Relaxed structures from a DFT study of P at the coincidence interface of Mo(110) with TiN(001)

They can include metastable forms and reference structures, such as a clean host or a free molecule. Learned potentials proposed many of the starting structures, and made any amorphous part.

A periodic cell (Mo70N40PTi40), relaxed in r2SCAN with the first 32 atoms held:
151
Lattice="8.1857 0 0 1.819 10.29 0 0 0 22.2019" pbc="T T T"
N 4.09 0.006 18.455
N 6.087 2.063 18.514
N 3.911 8.24 18.514
N 8.182 0.006 18.633
Ti 6.169 0.065 18.627
Ti 4.034 2.012 18.583
Ti 6.021 4.099 18.626
Ti 3.978 6.204 18.626
Ti 5.964 8.291 18.583
Ti 3.829 10.238 18.627
N 2.019 2.012 18.674
Ti 8.172 2.114 18.725
N 4.009 4.093 18.707
N 8.087 4.115 18.713
Ti 1.993 4.153 18.685
N 1.911 6.188 18.713
N 5.989 6.21 18.707
Ti 8.005 6.15 18.685
Ti 1.826 8.189 18.725
N 7.979 8.291 18.674
Mo 4.085 3.926 20.912
Mo 5.914 6.377 20.912
Mo 2.296 1.406 21.02
Mo 7.702 8.897 21.02
Mo 7.676 1.219 21.227
Mo 5.025 1.287 21.184
Mo 6.89 3.856 21.203
Mo 3.109 6.447 21.203
Mo 4.973 9.016 21.184
Mo 2.322 9.084 21.227
Mo 1.296 3.853 21.275
Mo 8.702 6.45 21.275
Mo 4.09 0.007 1.057
Mo 3.176 2.607 1.107
Mo 5.88 2.581 1.095
Mo 2.303 5.148 1.148
Mo 4.999 5.151 1.086
Mo 7.696 5.158 1.149
Mo 4.118 7.724 1.095
Mo 6.822 7.696 1.106
Mo 1.369 0.049 1.151
Mo 0.458 2.555 1.166
Mo 9.54 7.749 1.167
Mo 8.628 10.255 1.152
Mo 2.288 1.291 3.342
Mo 4.998 1.3 3.336
Mo 4.096 3.866 3.345
Mo 6.813 3.873 3.348
Mo 3.185 6.431 3.348
Mo 5.902 6.44 3.346
Mo 4.999 9.003 3.336
Mo 7.711 9.015 3.342
Mo 7.716 1.294 3.356
Mo 1.359 3.863 3.357
Mo 8.639 6.441 3.357
Mo 2.282 9.011 3.355
Mo 4.09 0.007 5.537
Mo 5.915 2.595 5.541
Mo 4.084 7.71 5.54
Mo 1.357 0.014 5.562
Mo 6.822 0.002 5.562
Mo 0.471 2.576 5.563
Mo 3.183 2.6 5.573
Mo 2.273 5.154 5.572
Mo 4.998 5.152 5.593
Mo 7.724 5.153 5.572
Mo 6.815 7.704 5.572
Mo 9.527 7.73 5.563
Mo 5.055 1.359 7.691
Mo 4.941 8.947 7.69
Mo 2.284 1.311 7.777
Mo 7.732 1.274 7.796
Mo 1.351 3.828 7.801
Mo 4.108 3.9 7.835
Mo 6.904 3.889 7.774
Mo 3.094 6.417 7.773
Mo 5.889 6.405 7.833
Mo 8.645 6.48 7.803
Mo 2.267 9.034 7.795
Mo 7.716 8.995 7.776
P 4.09 0.007 9.427
Mo 6.507 0.102 9.982
Mo 8.387 2.409 10.011
Mo 1.615 7.894 10.009
Mo 3.493 10.203 9.984
Mo 3.752 2.276 10.101
Mo 5.791 4.062 10.103
Mo 2.101 4.553 10.125
Mo 7.903 5.744 10.123
Mo 4.205 6.239 10.103
Mo 6.252 8.026 10.095
Ti 4.091 0.005 11.946
Ti 3.9 8.232 12.149
N 2.034 -0.001 12.154
N 6.146 0.013 12.153
Ti 8.183 0.006 12.155
Ti 1.982 2.087 12.173
N 4.025 2.061 12.204
Ti 6.1 2.07 12.151
N 8.142 2.077 12.205
Ti 8.098 4.11 12.248
Ti 1.901 6.192 12.246
N 1.857 8.226 12.205
N 5.976 8.241 12.202
Ti 8.018 8.215 12.173
N 1.957 4.145 12.291
Ti 3.991 4.149 12.253
N 6.038 4.101 12.264
N 3.962 6.201 12.264
Ti 6.009 6.154 12.252
N 8.043 6.157 12.29
N 4.09 0.006 14.227
Ti 2.044 0 14.293
Ti 6.136 0.012 14.294
N 8.183 0.006 14.298
Ti 4.037 2.046 14.309
N 1.996 2.062 14.329
N 6.091 2.061 14.29
Ti 8.144 2.063 14.32
Ti 1.856 8.239 14.318
N 3.908 8.241 14.291
N 8.003 8.239 14.328
Ti 5.962 8.255 14.308
Ti 1.958 4.125 14.384
N 3.999 4.12 14.376
Ti 6.04 4.108 14.361
N 8.091 4.122 14.378
N 1.908 6.181 14.379
Ti 3.958 6.194 14.362
N 6 6.182 14.375
Ti 8.04 6.177 14.384
Ti 4.089 0.006 16.447
N 2.042 0.006 16.452
N 6.138 0.007 16.452
Ti 8.183 0.007 16.48
Ti 1.991 2.051 16.508
N 4.044 2.059 16.456
Ti 6.098 2.051 16.457
N 8.141 2.059 16.494
N 1.951 4.12 16.542
Ti 3.994 4.114 16.534
N 6.048 4.123 16.507
Ti 8.1 4.11 16.521
Ti 1.898 6.192 16.522
N 3.95 6.18 16.507
Ti 6.005 6.189 16.533
N 8.048 6.183 16.542
N 1.857 8.244 16.494
N 5.954 8.243 16.455
Ti 3.9 8.251 16.457
Ti 8.007 8.252 16.507

A periodic cell (Mo70N40PTi40), relaxed in r2SCAN with the first 32 atoms held:
151
Lattice="8.1857 0 0 1.819 10.29 0 0 0 22.2019" pbc="T T T"
N 4.09 0.006 18.455
N 6.087 2.063 18.514
N 3.911 8.24 18.514
N 8.182 0.006 18.633
Ti 6.169 0.065 18.627
Ti 4.034 2.012 18.583
Ti 6.021 4.099 18.626
Ti 3.978 6.204 18.626
Ti 5.964 8.291 18.583
Ti 3.829 10.238 18.627
N 2.019 2.012 18.674
Ti 8.172 2.114 18.725
N 4.009 4.093 18.707
N 8.087 4.115 18.713
Ti 1.993 4.153 18.685
N 1.911 6.188 18.713
N 5.989 6.21 18.707
Ti 8.005 6.15 18.685
Ti 1.826 8.189 18.725
N 7.979 8.291 18.674
Mo 4.085 3.926 20.912
Mo 5.914 6.377 20.912
Mo 2.296 1.406 21.02
Mo 7.702 8.897 21.02
Mo 7.676 1.219 21.227
Mo 5.025 1.287 21.184
Mo 6.89 3.856 21.203
Mo 3.109 6.447 21.203
Mo 4.973 9.016 21.184
Mo 2.322 9.084 21.227
Mo 1.296 3.853 21.275
Mo 8.702 6.45 21.275
Mo 3.178 2.577 1.106
Mo 5.883 2.554 1.094
Mo 2.305 5.117 1.147
Mo 4.999 5.122 1.09
Mo 4.121 7.694 1.093
Mo 6.822 7.664 1.1
Mo 5.909 10.27 1.059
Mo 1.367 0.016 1.153
Mo 0.46 2.523 1.164
Mo 7.697 5.127 1.151
Mo 9.544 7.717 1.168
Mo 8.628 10.224 1.151
Mo 2.289 1.236 3.339
Mo 4.995 1.235 3.336
Mo 4.104 3.807 3.345
Mo 6.818 3.813 3.347
Mo 5.904 6.377 3.348
Mo 5.008 8.944 3.335
Mo 7.714 8.954 3.336
Mo 7.719 1.239 3.358
Mo 1.366 3.805 3.358
Mo 3.192 6.377 3.351
Mo 8.645 6.384 3.356
Mo 2.29 8.954 3.352
Mo 5.903 2.491 5.548
Mo 5.897 10.19 5.522
Mo 0.467 2.489 5.561
Mo 3.181 2.509 5.573
Mo 2.299 5.058 5.565
Mo 5.008 5.074 5.59
Mo 7.731 5.064 5.552
Mo 1.355 7.645 5.555
Mo 4.096 7.64 5.563
Mo 6.814 7.63 5.581
Mo 3.184 10.211 5.56
Mo 8.643 10.184 5.551
Mo 4.961 1.109 7.647
Mo 6.893 3.773 7.738
Mo 8.705 6.353 7.743
Mo 7.755 1.147 7.76
Mo 2.293 1.191 7.792
Mo 1.373 3.728 7.803
Mo 4.129 3.81 7.844
Mo 3.13 6.324 7.752
Mo 5.933 6.324 7.838
Mo 2.262 8.937 7.791
Mo 4.938 8.851 7.824
Mo 7.694 8.861 7.797
P 6.027 2.209 9.444
Mo 3.604 2.185 9.999
Mo 8.432 2.406 9.998
Mo 3.596 10.122 9.967
Mo 8.275 10.198 10.014
Mo 2.143 4.605 10.085
Mo 7.806 6.066 10.116
Mo 4.13 6.441 10.115
Mo 1.664 7.892 10.065
Mo 6.161 8.314 10.083
Mo 5.819 4.426 10.213
Ti 6.079 2.117 11.97
Ti 8.186 0.049 12.141
Ti 4.066 0.055 12.089
N 2.023 0.055 12.179
N 6.142 0.062 12.161
Ti 1.979 2.123 12.164
N 4.02 2.115 12.158
N 8.13 2.133 12.174
Ti 3.966 4.198 12.222
Ti 8.094 4.182 12.207
N 1.844 8.271 12.231
Ti 3.893 8.304 12.199
N 5.951 8.312 12.236
Ti 7.989 8.266 12.198
N 1.941 4.194 12.26
N 6.019 4.166 12.279
Ti 1.893 6.233 12.259
N 8.026 6.221 12.292
N 3.938 6.261 12.29
Ti 5.985 6.26 12.286
N 4.082 0.05 14.249
Ti 2.029 0.045 14.298
N 8.173 0.047 14.296
Ti 6.133 0.059 14.291
N 1.989 2.103 14.319
Ti 4.036 2.093 14.307
N 6.082 2.099 14.255
Ti 8.127 2.105 14.309
Ti 1.845 8.278 14.337
N 3.897 8.28 14.322
Ti 5.951 8.294 14.328
N 7.992 8.281 14.344
Ti 6.031 4.14 14.352
Ti 1.948 4.16 14.368
N 3.988 4.158 14.362
N 8.082 4.158 14.355
N 1.896 6.218 14.384
Ti 3.946 6.225 14.377
N 5.991 6.216 14.389
Ti 8.033 6.21 14.387
Ti 4.088 0.029 16.438
N 6.134 0.027 16.45
N 2.035 0.027 16.456
Ti 8.174 0.031 16.482
Ti 1.985 2.074 16.501
N 4.041 2.079 16.454
Ti 6.097 2.071 16.468
N 8.134 2.078 16.489
N 1.946 4.137 16.533
Ti 3.991 4.128 16.53
N 6.045 4.137 16.501
Ti 8.093 4.124 16.51
Ti 1.894 6.206 16.524
N 3.946 6.197 16.512
Ti 6.001 6.201 16.534
N 8.044 6.201 16.544
N 1.852 8.262 16.504
Ti 3.89 8.271 16.466
N 5.951 8.26 16.465
Ti 8.007 8.27 16.514

A periodic cell (Mo70N40PTi40), relaxed in r2SCAN with the first 32 atoms held:
151
Lattice="8.1857 0 0 1.819 10.29 0 0 0 22.2019" pbc="T T T"
N 4.09 0.006 18.455
N 6.087 2.063 18.514
N 3.911 8.24 18.514
N 8.182 0.006 18.633
Ti 6.169 0.065 18.627
Ti 4.034 2.012 18.583
Ti 6.021 4.099 18.626
Ti 3.978 6.204 18.626
Ti 5.964 8.291 18.583
Ti 3.829 10.238 18.627
N 2.019 2.012 18.674
Ti 8.172 2.114 18.725
N 4.009 4.093 18.707
N 8.087 4.115 18.713
Ti 1.993 4.153 18.685
N 1.911 6.188 18.713
N 5.989 6.21 18.707
Ti 8.005 6.15 18.685
Ti 1.826 8.189 18.725
N 7.979 8.291 18.674
Mo 4.085 3.926 20.912
Mo 5.914 6.377 20.912
Mo 2.296 1.406 21.02
Mo 7.702 8.897 21.02
Mo 7.676 1.219 21.227
Mo 5.025 1.287 21.184
Mo 6.89 3.856 21.203
Mo 3.109 6.447 21.203
Mo 4.973 9.016 21.184
Mo 2.322 9.084 21.227
Mo 1.296 3.853 21.275
Mo 8.702 6.45 21.275
Mo 1.369 0.048 1.149
Mo 4.089 0.008 1.055
Mo 3.175 2.604 1.103
Mo 5.878 2.583 1.089
Mo 2.301 5.146 1.144
Mo 4.998 5.152 1.086
Mo 7.695 5.159 1.143
Mo 4.118 7.723 1.09
Mo 6.821 7.698 1.103
Mo 8.626 10.256 1.148
Mo 0.454 2.554 1.163
Mo 9.543 7.751 1.163
Mo 2.285 1.293 3.332
Mo 4.985 1.3 3.339
Mo 7.71 1.297 3.347
Mo 1.359 3.866 3.346
Mo 4.091 3.871 3.334
Mo 6.804 3.87 3.343
Mo 3.19 6.435 3.344
Mo 5.904 6.435 3.335
Mo 8.635 6.439 3.347
Mo 2.284 9.009 3.347
Mo 5.009 9.004 3.338
Mo 7.709 9.013 3.332
Mo 1.374 0.022 5.541
Mo 4.087 0.007 5.535
Mo 5.875 2.596 5.534
Mo 8.634 2.593 5.524
Mo 4.119 7.708 5.534
Mo 9.544 7.713 5.524
Mo 8.619 10.284 5.542
Mo 3.165 2.592 5.584
Mo 2.274 5.152 5.561
Mo 4.996 5.152 5.583
Mo 7.719 5.154 5.56
Mo 6.828 7.713 5.583
Mo 7.62 1.327 7.653
Mo 2.373 8.979 7.652
Mo 2.262 1.314 7.753
Mo 4.932 1.359 7.804
Mo 1.313 3.832 7.793
Mo 4.077 3.909 7.834
Mo 6.86 3.897 7.763
Mo 3.134 6.41 7.764
Mo 5.916 6.395 7.832
Mo 8.679 6.478 7.796
Mo 5.056 8.945 7.8
Mo 7.728 8.992 7.754
P 0.004 0.008 9.552
Mo 8.356 2.481 9.978
Mo 1.641 7.824 9.977
Mo 5.904 0.159 10.061
Mo 3.746 2.131 10.099
Mo 5.746 4.029 10.101
Mo 2.171 4.52 10.097
Mo 7.833 5.773 10.096
Mo 4.252 6.267 10.1
Mo 6.259 8.172 10.092
Mo 4.106 10.152 10.064
Ti 8.185 0.006 11.973
N 2.041 0.001 12.201
Ti 4.092 0.005 12.168
N 6.142 0.01 12.201
Ti 1.993 2.1 12.176
N 4.022 2.07 12.248
Ti 6.083 2.075 12.18
N 8.147 2.07 12.162
Ti 8.101 4.113 12.22
Ti 3.99 4.151 12.246
Ti 1.9 6.188 12.22
Ti 6.011 6.151 12.242
N 1.854 8.232 12.161
Ti 3.918 8.226 12.179
N 5.98 8.231 12.245
Ti 8.008 8.201 12.173
N 1.959 4.148 12.283
N 6.038 4.099 12.267
N 3.963 6.202 12.266
N 8.042 6.153 12.281
Ti 2.031 -0.001 14.302
N 4.091 0.006 14.286
Ti 6.152 0.012 14.302
N 8.183 0.005 14.282
N 1.998 2.066 14.333
Ti 4.036 2.062 14.327
N 6.095 2.062 14.302
Ti 8.149 2.056 14.318
Ti 1.851 8.246 14.315
N 3.905 8.24 14.301
Ti 5.964 8.24 14.326
N 8.002 8.236 14.332
Ti 1.957 4.131 14.384
N 3.999 4.126 14.379
Ti 6.042 4.108 14.364
N 8.093 4.118 14.366
N 1.907 6.184 14.366
Ti 3.957 6.194 14.364
N 6.001 6.176 14.378
Ti 8.043 6.171 14.384
Ti 4.09 0.006 16.443
N 2.039 0.008 16.457
N 6.141 0.005 16.457
Ti 8.183 0.006 16.503
Ti 1.985 2.053 16.509
N 4.043 2.063 16.467
Ti 6.106 2.053 16.456
N 8.142 2.057 16.492
N 1.951 4.12 16.541
Ti 3.994 4.116 16.542
N 6.049 4.123 16.508
Ti 8.1 4.11 16.516
Ti 1.899 6.192 16.517
N 3.95 6.18 16.507
Ti 6.006 6.186 16.543
N 8.049 6.183 16.54
N 1.857 8.245 16.491
Ti 3.893 8.25 16.455
N 5.956 8.239 16.466
Ti 8.014 8.249 16.509

A periodic cell (Mo70N40PTi40), relaxed in r2SCAN with the first 32 atoms held:
151
Lattice="8.1857 0 0 1.819 10.29 0 0 0 22.2019" pbc="T T T"
N 4.09 0.006 18.455
N 6.087 2.063 18.514
N 3.911 8.24 18.514
N 8.182 0.006 18.633
Ti 6.169 0.065 18.627
Ti 4.034 2.012 18.583
Ti 6.021 4.099 18.626
Ti 3.978 6.204 18.626
Ti 5.964 8.291 18.583
Ti 3.829 10.238 18.627
N 2.019 2.012 18.674
Ti 8.172 2.114 18.725
N 4.009 4.093 18.707
N 8.087 4.115 18.713
Ti 1.993 4.153 18.685
N 1.911 6.188 18.713
N 5.989 6.21 18.707
Ti 8.005 6.15 18.685
Ti 1.826 8.189 18.725
N 7.979 8.291 18.674
Mo 4.085 3.926 20.912
Mo 5.914 6.377 20.912
Mo 2.296 1.406 21.02
Mo 7.702 8.897 21.02
Mo 7.676 1.219 21.227
Mo 5.025 1.287 21.184
Mo 6.89 3.856 21.203
Mo 3.109 6.447 21.203
Mo 4.973 9.016 21.184
Mo 2.322 9.084 21.227
Mo 1.296 3.853 21.275
Mo 8.702 6.45 21.275
Mo 3.177 2.549 1.103
Mo 5.884 2.527 1.095
Mo 2.307 5.092 1.141
Mo 5.001 5.098 1.089
Mo 7.699 5.105 1.147
Mo 6.821 7.643 1.104
Mo 4.121 7.669 1.092
Mo 5.913 10.242 1.058
Mo 8.63 10.194 1.146
Mo 0.46 2.494 1.161
Mo 9.544 7.691 1.171
Mo 3.191 10.276 1.157
Mo 2.302 1.178 3.336
Mo 5.004 1.179 3.332
Mo 7.722 1.184 3.347
Mo 4.103 3.76 3.333
Mo 6.815 3.759 3.335
Mo 3.193 6.332 3.348
Mo 5.907 6.334 3.347
Mo 5.015 8.898 3.35
Mo 7.716 8.897 3.346
Mo 1.369 3.755 3.356
Mo 8.645 6.334 3.354
Mo 2.29 8.903 3.357
Mo 0.473 2.396 5.523
Mo 5.895 2.404 5.518
Mo 2.295 4.987 5.547
Mo 3.203 2.42 5.568
Mo 5.001 5.002 5.565
Mo 7.72 4.987 5.551
Mo 1.354 7.562 5.563
Mo 4.109 7.559 5.567
Mo 6.834 7.562 5.6
Mo 3.182 10.141 5.553
Mo 5.922 10.127 5.565
Mo 8.628 10.126 5.573
Mo 6.812 3.596 7.627
Mo 7.71 1.044 7.746
Mo 1.423 3.584 7.731
Mo 2.286 1.101 7.766
Mo 4.134 3.663 7.799
Mo 3.157 6.214 7.769
Mo 8.72 6.194 7.761
Mo 4.93 8.783 7.758
Mo 2.283 8.857 7.766
Mo 4.986 1.052 7.865
Mo 5.931 6.28 7.868
Mo 7.74 8.751 7.871
P 8.014 4.45 9.475
Mo 6.374 0.079 9.982
Mo 3.716 2.083 9.985
Mo 8.434 2.133 9.996
Mo 2.186 4.665 10.03
Mo 3.611 10.139 10.025
Mo 5.631 4.254 10.059
Mo 4.208 6.57 10.119
Mo 1.781 7.945 10.093
Mo 5.975 8.515 10.135
Mo 7.723 6.652 10.226
Ti 8.071 4.239 11.98
Ti 8.159 0.084 12.15
Ti 6.064 2.146 12.075
Ti 1.977 2.171 12.14
N 2.009 0.096 12.21
Ti 4.064 0.129 12.162
N 6.128 0.117 12.183
N 4.008 2.159 12.188
N 8.123 2.173 12.165
N 1.931 4.242 12.208
Ti 3.967 4.224 12.18
N 6.018 4.208 12.2
Ti 1.895 6.28 12.234
N 3.937 6.287 12.293
Ti 5.959 6.287 12.277
N 8.004 6.275 12.291
N 1.835 8.325 12.253
Ti 3.878 8.34 12.258
N 5.925 8.377 12.276
Ti 7.99 8.37 12.273
Ti 2.016 0.082 14.318
N 4.073 0.083 14.288
Ti 6.129 0.093 14.31
N 8.166 0.084 14.31
N 1.978 2.138 14.312
Ti 4.024 2.132 14.309
N 6.076 2.135 14.26
Ti 8.123 2.147 14.301
N 3.983 4.187 14.343
Ti 6.035 4.171 14.338
N 8.074 4.188 14.308
N 3.89 8.307 14.347
Ti 5.94 8.322 14.349
Ti 1.929 4.19 14.357
N 1.887 6.249 14.37
Ti 3.94 6.244 14.38
N 5.982 6.243 14.379
Ti 8.023 6.231 14.381
Ti 1.839 8.308 14.354
N 7.983 8.304 14.371
Ti 4.081 0.046 16.447
N 2.03 0.043 16.466
N 6.133 0.042 16.459
Ti 8.174 0.048 16.496
Ti 1.976 2.094 16.501
N 4.035 2.096 16.456
Ti 6.095 2.093 16.455
N 8.131 2.096 16.484
Ti 3.985 4.145 16.527
Ti 8.091 4.139 16.519
N 1.94 4.151 16.524
N 6.042 4.152 16.494
Ti 1.887 6.214 16.517
N 3.941 6.209 16.512
Ti 6 6.21 16.525
N 8.041 6.211 16.539
N 1.849 8.276 16.512
Ti 3.884 8.28 16.468
N 5.947 8.273 16.476
Ti 8.004 8.279 16.509

A periodic cell (Mo70N40PTi40), relaxed in r2SCAN with the first 32 atoms held:
151
Lattice="8.1857 0 0 1.819 10.29 0 0 0 22.2019" pbc="T T T"
N 4.09 0.006 18.455
N 6.087 2.063 18.514
N 3.911 8.24 18.514
N 8.182 0.006 18.633
Ti 6.169 0.065 18.627
Ti 4.034 2.012 18.583
Ti 6.021 4.099 18.626
Ti 3.978 6.204 18.626
Ti 5.964 8.291 18.583
Ti 3.829 10.238 18.627
N 2.019 2.012 18.674
Ti 8.172 2.114 18.725
N 4.009 4.093 18.707
N 8.087 4.115 18.713
Ti 1.993 4.153 18.685
N 1.911 6.188 18.713
N 5.989 6.21 18.707
Ti 8.005 6.15 18.685
Ti 1.826 8.189 18.725
N 7.979 8.291 18.674
Mo 4.085 3.926 20.912
Mo 5.914 6.377 20.912
Mo 2.296 1.406 21.02
Mo 7.702 8.897 21.02
Mo 7.676 1.219 21.227
Mo 5.025 1.287 21.184
Mo 6.89 3.856 21.203
Mo 3.109 6.447 21.203
Mo 4.973 9.016 21.184
Mo 2.322 9.084 21.227
Mo 1.296 3.853 21.275
Mo 8.702 6.45 21.275
Mo 1.378 0.025 1.149
Mo 3.185 2.585 1.102
Mo 5.887 2.562 1.091
Mo 2.308 5.124 1.144
Mo 5.005 5.129 1.087
Mo 7.701 5.137 1.146
Mo 4.125 7.699 1.09
Mo 6.828 7.674 1.103
Mo 8.635 10.234 1.148
Mo 5.917 10.274 1.056
Mo 0.465 2.532 1.162
Mo 9.55 7.725 1.165
Mo 2.306 1.246 3.329
Mo 5.018 1.25 3.338
Mo 7.73 1.252 3.346
Mo 1.372 3.822 3.349
Mo 4.112 3.825 3.337
Mo 6.821 3.828 3.346
Mo 3.203 6.394 3.343
Mo 5.911 6.398 3.341
Mo 2.297 8.963 3.345
Mo 5.025 8.958 3.332
Mo 7.731 8.963 3.328
Mo 8.651 6.397 3.354
Mo 0.478 2.503 5.543
Mo 3.222 2.547 5.546
Mo 5.931 2.517 5.541
Mo 2.289 5.095 5.548
Mo 3.207 10.21 5.513
Mo 5.961 10.211 5.517
Mo 5.005 5.093 5.594
Mo 7.723 5.092 5.551
Mo 1.37 7.662 5.556
Mo 4.114 7.656 5.561
Mo 6.834 7.654 5.58
Mo 8.676 10.217 5.566
Mo 2.441 1.144 7.598
Mo 1.292 3.794 7.725
Mo 5.132 1.191 7.764
Mo 7.779 1.175 7.755
Mo 4.12 3.811 7.818
Mo 6.843 3.83 7.772
Mo 3.108 6.34 7.758
Mo 5.916 6.354 7.841
Mo 8.677 6.404 7.775
Mo 5.003 8.859 7.814
Mo 7.74 8.912 7.79
Mo 2.312 8.959 7.802
P 1.917 2.268 9.554
Mo 3.6 10.089 9.948
Mo 6.387 0.051 10.034
Mo 1.617 7.885 10.031
Mo 4.191 2.089 10.086
Mo 7.834 2.45 10.071
Mo 5.729 4.235 10.146
Mo 2.094 4.692 10.052
Mo 7.745 5.958 10.119
Mo 4.213 6.41 10.095
Mo 6.215 8.331 10.082
Ti 1.965 2.122 11.985
Ti 4.075 0.038 12.111
Ti 8.165 0.022 12.14
N 2.014 0.051 12.145
N 6.137 0.038 12.207
N 4.009 2.098 12.222
Ti 6.06 2.102 12.196
N 8.11 2.113 12.207
N 1.938 4.177 12.212
Ti 3.963 4.195 12.239
Ti 1.883 6.229 12.24
Ti 7.984 8.245 12.182
N 1.831 8.258 12.219
Ti 3.883 8.288 12.163
N 5.946 8.298 12.236
N 6.002 4.164 12.296
Ti 8.069 4.173 12.251
Ti 5.975 6.237 12.267
N 8.016 6.204 12.291
N 3.936 6.251 12.278
Ti 2.015 0.044 14.292
N 4.072 0.038 14.263
Ti 6.13 0.034 14.304
N 8.166 0.035 14.3
N 1.979 2.094 14.305
Ti 4.017 2.081 14.317
N 6.076 2.09 14.313
Ti 8.133 2.094 14.319
Ti 1.841 8.265 14.333
N 3.89 8.277 14.306
Ti 5.943 8.286 14.325
N 7.986 8.265 14.344
Ti 1.946 4.144 14.375
Ti 6.019 4.146 14.373
N 3.981 4.152 14.367
N 8.077 4.151 14.365
N 1.892 6.205 14.371
Ti 3.94 6.224 14.374
N 5.984 6.213 14.387
Ti 8.025 6.202 14.387
Ti 4.078 0.022 16.44
N 2.031 0.023 16.451
N 6.132 0.019 16.46
Ti 8.177 0.023 16.485
Ti 1.981 2.068 16.525
N 4.033 2.075 16.459
Ti 6.093 2.067 16.461
N 8.134 2.072 16.495
N 1.943 4.131 16.534
Ti 3.982 4.128 16.529
N 6.04 4.137 16.512
Ti 8.094 4.122 16.5
Ti 1.891 6.203 16.516
N 3.942 6.194 16.51
Ti 5.997 6.201 16.542
N 8.041 6.197 16.544
N 1.849 8.257 16.5
Ti 3.888 8.265 16.465
N 5.948 8.255 16.465
Ti 8.003 8.263 16.521

A periodic cell (Mo69N40PTi40), relaxed in r2SCAN with the first 32 atoms held:
150
Lattice="8.1857 0 0 1.819 10.29 0 0 0 22.2019" pbc="T T T"
N 4.09 0.006 18.455
N 6.087 2.063 18.514
N 3.911 8.24 18.514
N 8.182 0.006 18.633
Ti 6.169 0.065 18.627
Ti 4.034 2.012 18.583
Ti 6.021 4.099 18.626
Ti 3.978 6.204 18.626
Ti 5.964 8.291 18.583
Ti 3.829 10.238 18.627
N 2.019 2.012 18.674
Ti 8.172 2.114 18.725
N 4.009 4.093 18.707
N 8.087 4.115 18.713
Ti 1.993 4.153 18.685
N 1.911 6.188 18.713
N 5.989 6.21 18.707
Ti 8.005 6.15 18.685
Ti 1.826 8.189 18.725
N 7.979 8.291 18.674
Mo 4.085 3.926 20.912
Mo 5.914 6.377 20.912
Mo 2.296 1.406 21.02
Mo 7.702 8.897 21.02
Mo 7.676 1.219 21.227
Mo 5.025 1.287 21.184
Mo 6.89 3.856 21.203
Mo 3.109 6.447 21.203
Mo 4.973 9.016 21.184
Mo 2.322 9.084 21.227
Mo 1.296 3.853 21.275
Mo 8.702 6.45 21.275
Mo 3.169 2.586 1.114
Mo 5.873 2.562 1.1
Mo 4.993 5.132 1.099
Mo 4.112 7.702 1.101
Mo 6.814 7.677 1.115
Mo 5.904 10.276 1.068
Mo 1.364 0.025 1.163
Mo 0.45 2.533 1.174
Mo 2.295 5.127 1.153
Mo 7.689 5.14 1.155
Mo 9.534 7.727 1.177
Mo 8.621 10.233 1.156
Mo 2.279 1.246 3.349
Mo 4.983 1.252 3.353
Mo 7.705 1.254 3.366
Mo 1.347 3.825 3.37
Mo 4.08 3.831 3.359
Mo 6.793 3.832 3.361
Mo 3.173 6.399 3.367
Mo 5.888 6.401 3.365
Mo 8.623 6.404 3.375
Mo 2.269 8.968 3.371
Mo 4.994 8.964 3.362
Mo 7.698 8.97 3.36
Mo 0.448 2.502 5.55
Mo 3.169 2.529 5.595
Mo 5.875 2.515 5.56
Mo 2.241 5.099 5.592
Mo 4.975 5.104 5.606
Mo 7.704 5.098 5.591
Mo 4.073 7.663 5.589
Mo 6.795 7.657 5.622
Mo 9.51 7.671 5.588
Mo 3.164 10.232 5.581
Mo 5.893 10.235 5.571
Mo 8.612 10.225 5.593
Mo 6.833 3.761 7.692
Mo 2.273 1.214 7.784
Mo 7.698 1.17 7.767
Mo 1.343 3.704 7.781
Mo 4.076 3.823 7.834
Mo 3.054 6.344 7.775
Mo 4.932 8.911 7.832
Mo 7.671 8.928 7.815
Mo 2.237 8.962 7.829
Mo 4.992 1.258 7.854
Mo 5.864 6.367 7.868
Mo 8.605 6.39 7.913
P 7.994 4.777 9.619
Mo 6.405 0.099 9.966
Mo 3.7 2.085 10.016
Mo 8.411 2.24 9.995
Mo 1.62 7.915 10.024
Mo 6.19 8.247 10.02
Mo 3.606 10.099 9.981
Mo 5.679 4.106 10.064
Mo 2.177 4.558 10.115
Mo 4.218 6.32 10.097
Ti 4.093 0.024 12.024
Ti 8.1 4.198 12.033
Ti 8.185 0.02 12.112
Ti 1.998 2.107 12.131
Ti 6.09 2.09 12.092
N 2.036 0.024 12.178
N 6.151 0.044 12.163
N 4.032 2.077 12.189
N 8.15 2.111 12.176
N 6.053 4.135 12.209
N 1.964 4.178 12.245
Ti 4.001 4.169 12.208
Ti 6.065 6.194 12.22
N 1.861 8.259 12.205
Ti 3.922 8.261 12.154
N 5.98 8.269 12.2
Ti 8.007 8.253 12.19
Ti 1.905 6.232 12.263
N 3.988 6.225 12.261
N 8.058 6.218 12.329
N 4.094 0.026 14.239
Ti 2.044 0.023 14.274
Ti 6.142 0.042 14.277
N 8.185 0.035 14.284
N 1.998 2.085 14.307
Ti 4.042 2.071 14.29
N 6.096 2.086 14.261
Ti 8.144 2.095 14.278
Ti 1.953 4.145 14.346
N 4.006 4.141 14.347
Ti 6.056 4.131 14.336
N 8.097 4.143 14.333
Ti 3.968 6.209 14.345
Ti 1.862 8.266 14.322
N 3.917 8.262 14.296
Ti 5.965 8.268 14.301
N 8.009 8.265 14.332
N 1.918 6.203 14.371
N 6.009 6.199 14.351
Ti 8.055 6.2 14.409
N 2.042 0.018 16.444
Ti 4.09 0.021 16.443
N 6.141 0.02 16.444
N 4.045 2.071 16.446
Ti 8.185 0.021 16.483
Ti 1.988 2.065 16.502
Ti 6.104 2.067 16.45
N 8.141 2.071 16.474
N 1.951 4.128 16.523
Ti 3.996 4.123 16.523
N 6.052 4.132 16.491
Ti 8.103 4.118 16.522
Ti 1.901 6.199 16.506
N 3.955 6.189 16.5
Ti 6.009 6.194 16.523
N 1.861 8.257 16.497
Ti 3.901 8.261 16.458
N 5.958 8.253 16.454
Ti 8.014 8.262 16.504
N 8.051 6.192 16.552
